Relaxed structures from a DFT study of these cases, among others:
- the (101) surface of Pt2Si (I4/mmm)
- the (112) surface of Pt2Si (I4/mmm)
- the (213) surface of Pt2Si (I4/mmm)
- the (301) surface of Pt2Si (I4/mmm)
- the (100) surface of Pt2Si (I4/mmm)
- the (001) surface of Pt2Si (I4/mmm)
- the (103) surface of Pt2Si (I4/mmm)
- the (211) surface of Pt2Si (I4/mmm)

They can include metastable forms and reference structures, such as a clean host or a free molecule. Learned potentials proposed many of the starting structures, and made any amorphous part.

A slab (10 Pt and 5 Si atoms), relaxed in rev-vdW-DF2 with the first 3 atoms held:
15
Lattice="3.955 0 0 -1.9775 3.5963 0 0 0 28" pbc="T T F"
Pt 1.978 3.594 12.607
Si 1.978 1.252 13.433
Pt 0 2.507 14.258
Pt 1.978 1.076 6.25
Si 0 2.298 6.753
Pt 1.978 3.464 7.703
Pt 0 2.245 9.291
Si 1.978 3.469 10.139
Pt 1.978 1.106 10.95
Pt 1.978 1.4 15.915
Si 0 2.633 16.726
Pt 0 0.262 17.574
Pt 0 2.639 19.163
Si 0 0.208 20.112
Pt 1.978 1.43 20.616

A slab (8 Pt and 5 Si atoms), relaxed in rev-vdW-DF2 with the first 3 atoms held:
13
Lattice="3.955 0 0 -1.9775 3.5963 0 0 0 27" pbc="T T F"
Pt 1.978 3.594 11.781
Si 1.978 1.252 12.607
Pt 0 2.507 13.433
Si 0.001 2.189 6.135
Pt 1.978 3.428 6.762
Pt 0.001 2.269 8.549
Si 1.978 3.503 9.279
Pt 1.978 1.126 10.147
Pt 1.977 1.378 15.066
Si -0.001 2.598 15.935
Pt -0.001 0.236 16.664
Pt 0 2.674 18.452
Si 0 0.317 19.079

A slab (10 Pt and 4 Si atoms), relaxed in rev-vdW-DF2 with the first 2 atoms held:
14
Lattice="3.955 0 0 -1.9775 3.5963 0 0 0 28" pbc="T T F"
Pt 1.978 1.085 12.607
Pt 1.978 3.594 14.258
Pt 0.002 2.202 6.235
Pt 1.979 0.956 7.629
Si 0.002 2.163 8.506
Pt 1.979 3.387 9.309
Pt 0.001 2.211 10.968
Si 1.978 3.446 11.779
Si 1.977 1.233 15.087
Pt -0.001 2.468 15.897
Pt 1.976 1.292 17.557
Si -0.002 2.516 18.359
Pt -0.003 0.127 19.237
Pt -0.003 2.476 20.63

A slab (8 Pt and 5 Si atoms), relaxed in rev-vdW-DF2 with the first atom held:
13
Lattice="3.955 0 0 0 3.955 0 0 0 26" pbc="T T F"
Si 0 0 12.008
Si 0.002 0 6.021
Pt 1.979 0 7.454
Pt 0.002 1.977 7.454
Si 1.979 1.978 8.981
Pt 1.978 0 10.5
Pt 0.001 1.978 10.5
Pt 1.977 0 13.516
Pt 0 1.978 13.516
Si 1.977 1.978 15.034
Pt 1.977 0.001 16.561
Pt 3.954 1.978 16.561
Si 3.954 0.001 17.995

A slab (10 Pt and 4 Si atoms), relaxed in rev-vdW-DF2 with the first 2 atoms held:
14
Lattice="3.955 0 0 0 3.955 0 0 0 26" pbc="T T F"
Pt 1.978 0 12.008
Pt 0 1.978 12.008
Pt 1.976 0 6.129
Pt 3.954 1.977 6.129
Si 3.954 0 7.484
Pt 3.954 1.977 9.065
Pt 1.976 3.955 9.065
Si 1.977 1.977 10.513
Si 0 0 13.502
Pt 1.977 0 14.951
Pt 0 1.978 14.951
Si 1.978 1.978 16.532
Pt 1.978 0 17.887
Pt 0 1.978 17.887

A slab (10 Pt and 6 Si atoms), relaxed in rev-vdW-DF2 with the first 4 atoms held:
16
Lattice="4.1041 0 0 -3.8113 4.0937 0 0 0 27" pbc="T T F"
Si -1.906 2.047 11.593
Pt 2.052 0 12.991
Pt 0.146 2.047 12.991
Si 0 0 14.39
Si -1.903 2.046 6.087
Pt 0.149 2.046 7.345
Pt -1.757 4.093 7.345
Si -3.809 4.093 8.763
Pt 2.054 0 10.182
Pt 0.148 2.046 10.182
Pt 2.051 0.001 15.802
Pt 0.145 2.048 15.801
Si 2.196 2.049 17.22
Pt 2.049 0.002 18.638
Pt 0.143 2.049 18.639
Si 4.101 0.002 19.896

A slab (12 Pt and 5 Si atoms), relaxed in rev-vdW-DF2 with the first 5 atoms held:
17
Lattice="4.1041 0 0 -3.8113 4.0937 0 0 0 27" pbc="T T F"
Pt 2.052 0 11.593
Pt 0.146 2.047 11.593
Si -1.906 2.047 12.991
Pt 2.052 0 14.39
Pt 0.146 2.047 14.39
Pt 2.053 0 6.023
Pt 0.147 2.047 6.024
Si -1.905 2.047 7.278
Pt 2.053 0 8.803
Pt 0.147 2.047 8.804
Si 0 0 10.174
Si 0 0 15.809
Pt 2.051 0.001 17.179
Pt 0.145 2.047 17.179
Si 2.196 2.048 18.705
Pt 2.05 0.002 19.96
Pt 0.144 2.048 19.959

A slab (14 Pt and 7 Si atoms), relaxed in rev-vdW-DF2 with the first 3 atoms held:
21
Lattice="4.1041 0 0 0 5.5932 0 0 0 26" pbc="T T F"
Pt 1.615 1.398 12.141
Si 3.667 2.797 12.141
Pt 1.615 4.195 12.141
Si 1.616 0.001 5.999
Pt 3.668 1.354 6.136
Pt 3.668 4.243 6.137
Si 3.669 2.798 8.046
Pt 1.616 1.406 8.107
Pt 1.616 4.189 8.107
Si 1.616 0 10.094
Pt 3.668 1.4 10.121
Pt 3.668 4.194 10.122
Si 1.613 0 14.188
Pt 3.665 1.4 14.159
Pt 3.665 4.194 14.16
Pt 1.612 1.405 16.174
Si 3.664 2.796 16.235
Pt 1.612 4.188 16.175
Pt 3.664 1.351 18.145
Pt 3.663 4.239 18.146
Si 1.612 5.592 18.282

A slab (16 Pt and 8 Si atoms), relaxed in rev-vdW-DF2 with the first 6 atoms held:
24
Lattice="3.955 0 0 0 6.0077 0 0 0 27" pbc="T T F"
Pt 0 1.502 11.932
Si 1.978 3.004 11.932
Pt 0 4.506 11.932
Si 0 0 13.91
Pt 1.978 1.502 13.91
Pt 1.978 4.506 13.91
Si 0 0 5.924
Pt 1.978 1.393 6.041
Pt 1.978 4.616 6.041
Si 1.978 3.004 7.88
Pt 0 1.516 7.989
Pt 0 4.491 7.989
Si 0 0 9.939
Pt 1.978 1.513 9.95
Pt 1.978 4.495 9.95
Pt 3.954 1.492 15.893
Si 1.977 3.004 15.904
Pt 0 4.517 15.893
Pt 1.977 1.489 17.853
Pt 1.977 4.521 17.853
Si 3.954 0.002 17.963
Pt 3.954 1.614 19.801
Pt 3.954 4.398 19.801
Si 1.976 3.005 19.919

A slab (16 Pt and 8 Si atoms), relaxed in rev-vdW-DF2 with the first 6 atoms held:
24
Lattice="3.955 0 0 -1.9775 6.6496 0 0 0 27" pbc="T T F"
Pt 0 3.255 11.36
Si 0 5.698 11.806
Pt 1.978 1.491 12.253
Pt 1.978 6.376 13.146
Si 0 2.169 13.593
Pt 0 4.612 14.04
Pt -0.001 0.622 6.193
Si -0.001 2.962 6.527
Pt -0.001 5.384 6.846
Pt 1.976 3.642 7.763
Si 1.977 6.079 8.204
Pt -0.001 1.92 8.765
Pt 1.977 0.139 9.575
Si 1.977 2.597 10.023
Pt 1.977 5.036 10.468
Pt 1.977 2.833 14.932
Si 1.977 5.272 15.377
Pt -0.001 1.082 15.825
Pt -0.001 5.952 16.634
Si 1.976 1.793 17.198
Pt 1.976 4.232 17.638
Pt -0.002 2.491 18.555
Si -0.002 4.913 18.873
Pt 1.975 0.603 19.208

A slab (14 Pt and 8 Si atoms), relaxed in rev-vdW-DF2 with the first 6 atoms held:
22
Lattice="3.955 0 0 -1.9775 6.6496 0 0 0 26" pbc="T T F"
Pt 0 3.255 10.913
Si 0 5.698 11.36
Pt 1.978 1.491 11.806
Pt 1.978 6.376 12.7
Si 0 2.169 13.146
Pt 0 4.612 13.593
Si 0 3.013 6.067
Pt 0 5.358 6.685
Pt 1.978 3.572 7.322
Si 1.978 6.073 7.783
Pt 0 1.835 8.223
Pt 1.978 0.153 9.156
Si 1.978 2.592 9.568
Pt 1.978 5.036 10.039
Pt 1.977 2.831 14.467
Si 1.977 5.274 14.938
Pt 0 1.064 15.35
Pt 0 6.031 16.283
Si 1.977 1.793 16.723
Pt 1.977 4.293 17.185
Pt 0 2.507 17.821
Si 0 4.852 18.439

A slab (16 Pt and 7 Si atoms), relaxed in rev-vdW-DF2 with the first 5 atoms held:
23
Lattice="3.955 0 0 -1.9775 6.6496 0 0 0 27" pbc="T T F"
Pt 1.978 5.019 11.36
Pt 0 3.255 12.253
Si 0 5.698 12.7
Pt 1.978 1.491 13.146
Pt 1.978 6.376 14.04
Pt 1.978 2.31 6.31
Pt 0 0.582 7.079
Si 0 3.069 7.339
Pt 0 5.454 7.778
Pt 1.978 3.728 8.749
Si 1.978 6.126 9.128
Pt 0 1.952 9.635
Pt 1.977 0.161 10.494
Si 1.978 2.592 10.916
Si 0 2.155 14.483
Pt 0.001 4.585 14.906
Pt 1.979 2.795 15.764
Si 1.979 5.271 16.272
Pt 0.001 1.02 16.651
Pt 0.002 5.944 17.622
Si 1.979 1.679 18.061
Pt 1.979 4.167 18.321
Pt 0.002 2.439 19.09

A slab (16 Pt and 8 Si atoms), relaxed in rev-vdW-DF2 with the first 6 atoms held:
24
Lattice="4.1041 0 0 -1.6128 6.7474 0 0 0 26" pbc="T T F"
Pt 1.318 3.435 11.09
Si 1.171 0.993 11.514
Pt -0.588 5.298 11.938
Pt 3.224 0.413 12.787
Si 1.464 4.718 13.211
Pt 1.318 2.276 13.635
Pt 1.601 5.9 6.155
Si 1.276 3.545 6.44
Pt 1.184 1.132 6.782
Pt 3.329 2.926 7.602
Si 3.181 0.491 8.054
Pt 1.376 4.684 8.61
Pt -0.548 6.519 9.36
Si -0.703 4.053 9.814
Pt 3.229 1.604 10.223
Pt -0.594 4.106 14.502
Si 3.339 1.657 14.912
Pt 1.571 5.939 15.365
Pt 1.26 1.027 16.115
Si -0.546 5.22 16.672
Pt 3.41 2.786 17.123
Pt 1.451 4.579 17.943
Si 1.359 2.166 18.285
Pt -0.581 6.559 18.57

A slab (16 Pt and 9 Si atoms), relaxed in rev-vdW-DF2 with the first 5 atoms held:
25
Lattice="4.1041 0 0 -1.6128 6.7474 0 0 0 27" pbc="T T F"
Pt 3.224 1.572 11.514
Pt 1.318 3.435 12.363
Si 1.171 0.993 12.787
Pt -0.588 5.298 13.211
Pt 3.224 0.413 14.059
Si -0.652 6.467 6.112
Pt -0.711 4.159 6.635
Pt 1.4 5.957 7.226
Si 1.313 3.421 7.599
Pt 1.084 1.037 8.1
Pt 3.262 2.767 8.99
Si 3.1 0.335 9.387
Pt 1.323 4.618 9.788
Pt -0.583 6.467 10.645
Si -0.733 4.027 11.09
Si 1.463 4.706 14.484
Pt 1.314 2.266 14.929
Pt -0.592 4.114 15.786
Si 3.348 1.65 16.187
Pt 1.573 5.965 16.584
Pt 1.26 0.947 17.473
Si -0.581 5.311 17.975
Pt 3.436 2.774 18.348
Pt 1.443 4.572 18.939
Si 1.383 2.264 19.462

A slab (16 Pt and 7 Si atoms), relaxed in rev-vdW-DF2 with the first 5 atoms held:
23
Lattice="4.1041 0 0 -1.6128 6.7474 0 0 0 26" pbc="T T F"
Pt 3.224 1.572 11.09
Pt 1.318 3.435 11.938
Si 1.171 0.993 12.363
Pt -0.588 5.298 12.787
Pt 3.224 0.413 13.635
Pt -0.499 4.353 6.381
Pt 1.594 6.035 6.945
Si 1.506 3.432 7.098
Pt 1.201 1.09 7.633
Pt 3.364 2.802 8.587
Si 3.152 0.404 8.95
Pt 1.36 4.622 9.382
Pt -0.558 6.475 10.21
Si -0.716 4.048 10.664
Si 1.447 4.685 14.062
Pt 1.289 2.257 14.516
Pt -0.629 4.111 15.344
Si 3.295 1.582 15.775
Pt 1.47 5.931 16.138
Pt 1.142 0.896 17.093
Si -0.776 5.301 17.628
Pt 3.24 2.697 17.78
Pt 1.229 4.38 18.343

A slab (20 Pt and 10 Si atoms), relaxed in rev-vdW-DF2 with the first 6 atoms held:
30
Lattice="4.1041 0 0 -2.1985 8.6359 0 0 0 26" pbc="T T F"
Pt -0.584 4.657 11.303
Si 1.468 3.299 11.634
Pt 3.52 1.94 11.966
Pt 1.322 7.859 12.628
Si -0.73 6.501 12.96
Pt 1.322 5.142 13.291
Pt 1.526 0.416 6.282
Si 1.391 7.725 6.381
Pt -0.642 6.41 6.794
Pt -0.557 3.704 7.45
Si 1.502 2.429 7.567
Pt 3.566 1.027 8.045
Pt 1.408 6.912 8.733
Si -0.613 5.553 9.012
Pt 1.474 4.202 9.353
Pt 1.498 1.489 9.967
Si 3.555 0.132 10.304
Pt -0.688 7.401 10.678
Pt 1.426 2.398 13.916
Si 3.485 1.032 14.29
Pt -0.76 8.31 14.627
Pt -0.737 5.597 15.241
Si 1.351 4.246 15.582
Pt -0.671 2.887 15.861
Pt 3.474 0.137 16.549
Si -0.765 7.371 17.027
Pt 1.294 6.095 17.144
Pt 1.379 3.39 17.8
Si 3.449 2.075 18.213
Pt 1.41 0.747 18.312

A slab (20 Pt and 11 Si atoms), relaxed in rev-vdW-DF2 with the first 7 atoms held:
31
Lattice="4.1041 0 0 -2.1985 8.6359 0 0 0 27" pbc="T T F"
Si 3.667 0.097 11.303
Pt -0.584 7.374 11.634
Pt -0.584 4.657 12.297
Si 1.468 3.299 12.628
Pt 3.52 1.94 12.96
Pt 1.322 7.859 13.623
Si -0.73 6.501 13.954
Si -0.434 4.468 6.142
Pt 1.618 3.335 6.455
Pt 1.646 0.426 7.156
Si 1.514 7.757 7.304
Pt -0.513 6.376 7.594
Pt -0.472 3.678 8.443
Si 1.593 2.327 8.652
Pt 3.666 0.985 9.025
Pt 1.519 6.9 9.649
Si -0.531 5.574 9.957
Pt 1.529 4.191 10.344
Pt 1.575 1.463 10.978
Pt 1.361 5.134 14.279
Pt 1.408 2.406 14.913
Si 3.468 1.023 15.3
Pt -0.781 8.333 15.608
Pt -0.729 5.612 16.232
Si 1.344 4.27 16.605
Pt -0.695 2.92 16.814
Pt 3.45 0.221 17.663
Si -0.776 7.476 17.952
Pt 1.291 6.171 18.101
Pt 1.319 3.262 18.801
Si 3.371 2.129 19.115

A slab (20 Pt and 9 Si atoms), relaxed in rev-vdW-DF2 with the first 7 atoms held:
29
Lattice="4.1041 0 0 -2.1985 8.6359 0 0 0 26" pbc="T T F"
Si 3.667 0.097 10.971
Pt -0.584 7.374 11.303
Pt -0.584 4.657 11.966
Si 1.468 3.299 12.297
Pt 3.52 1.94 12.628
Pt 1.322 7.859 13.291
Si -0.73 6.501 13.623
Pt 1.527 3.257 6.339
Pt 1.599 0.512 6.768
Si 1.466 7.824 6.981
Pt -0.573 6.529 7.384
Pt -0.528 3.8 8.019
Si 1.555 2.34 8.399
Pt 3.622 1.032 8.709
Pt 1.478 6.912 9.348
Si -0.57 5.568 9.608
Pt 1.493 4.198 10.006
Pt 1.553 1.463 10.686
Pt 1.383 5.134 13.908
Pt 1.443 2.4 14.588
Si 3.506 1.029 14.986
Pt -0.74 8.321 15.246
Pt -0.686 5.565 15.885
Si 1.381 4.257 16.195
Pt -0.64 2.797 16.575
Pt 3.509 0.069 17.21
Si -0.728 7.409 17.613
Pt 1.337 6.085 17.826
Pt 1.409 3.34 18.255

A slab (20 Pt and 10 Si atoms), relaxed in rev-vdW-DF2 with the first 6 atoms held:
30
Lattice="3.955 0 0 -1.9775 9.2259 0 0 0 26" pbc="T T F"
Pt 1.978 2.64 11.151
Si 0 4.107 11.473
Pt 1.978 5.574 11.795
Pt 1.978 8.508 12.439
Si 1.978 0.749 12.76
Pt 0 2.216 13.082
Pt 0 7.315 6.217
Si 1.978 8.66 6.288
Pt 1.978 0.823 6.677
Pt 1.978 3.738 7.373
Si 0 5.136 7.43
Pt 1.978 6.542 7.934
Pt 0 0.226 8.63
Si 1.978 1.702 8.883
Pt 0 3.124 9.205
Pt 0 5.987 9.838
Si 1.978 7.47 10.184
Pt 0 8.937 10.511
Pt 0 5.144 13.722
Si 1.977 6.611 14.049
Pt 0 8.094 14.395
Pt 1.977 1.731 15.028
Si 0 3.153 15.35
Pt 1.977 4.629 15.603
Pt 1.977 7.54 16.298
Si -0.001 8.945 16.803
Pt 0 1.117 16.86
Pt -0.001 4.032 17.557
Si 1.977 5.42 17.945
Pt -0.001 6.765 18.015

A slab (20 Pt and 11 Si atoms), relaxed in rev-vdW-DF2 with the first 7 atoms held:
31
Lattice="3.955 0 0 -1.9775 9.2259 0 0 0 26" pbc="T T F"
Si 1.978 7.465 11.151
Pt 0 8.931 11.473
Pt 1.978 2.64 12.117
Si 0 4.107 12.439
Pt 1.978 5.574 12.76
Pt 1.978 8.508 13.404
Si 1.978 0.749 13.726
Si 1.978 2.633 6.093
Pt 0.001 3.865 6.337
Pt -0.001 7.204 7.105
Si 1.977 8.551 7.238
Pt 1.977 0.749 7.525
Pt 1.978 3.642 8.339
Si 0 5.116 8.438
Pt 1.977 6.508 8.893
Pt 0 0.182 9.553
Si 1.978 1.632 9.847
Pt 0 3.103 10.189
Pt 0 5.991 10.806
Pt 0 2.222 14.071
Pt 0 5.11 14.688
Si 1.977 6.581 15.03
Pt 0 8.031 15.324
Pt 1.978 1.706 15.984
Si 0 3.097 16.439
Pt 1.977 4.572 16.538
Pt 1.977 7.464 17.352
Si 0 8.888 17.639
Pt 0 1.008 17.771
Pt -0.001 4.348 18.54
Si 1.976 5.579 18.784

A slab (20 Pt and 9 Si atoms), relaxed in rev-vdW-DF2 with the first 7 atoms held:
29
Lattice="3.955 0 0 -1.9775 9.2259 0 0 0 26" pbc="T T F"
Si 1.978 7.465 10.829
Pt 0 8.931 11.151
Pt 1.978 2.64 11.795
Si 0 4.107 12.117
Pt 1.978 5.574 12.438
Pt 1.978 8.508 13.082
Si 1.978 0.749 13.404
Pt 0 4.392 6.196
Pt 0 7.094 6.699
Si 1.978 8.445 6.89
Pt 1.978 0.565 7.277
Pt 1.977 3.492 7.868
Si 0 5.021 8.342
Pt 1.977 6.451 8.579
Pt 0 0.161 9.241
Si 1.978 1.633 9.462
Pt 0 3.07 9.845
Pt 0 6.014 10.54
Pt 0 2.2 13.693
Pt 0 5.143 14.388
Si 1.977 6.58 14.771
Pt 0 8.052 14.992
Pt 1.977 1.761 15.655
Si -0.001 3.192 15.892
Pt 1.977 4.72 16.364
Pt 1.977 7.647 16.956
Si -0.001 8.993 17.344
Pt 0 1.118 17.534
Pt 0 3.82 18.037
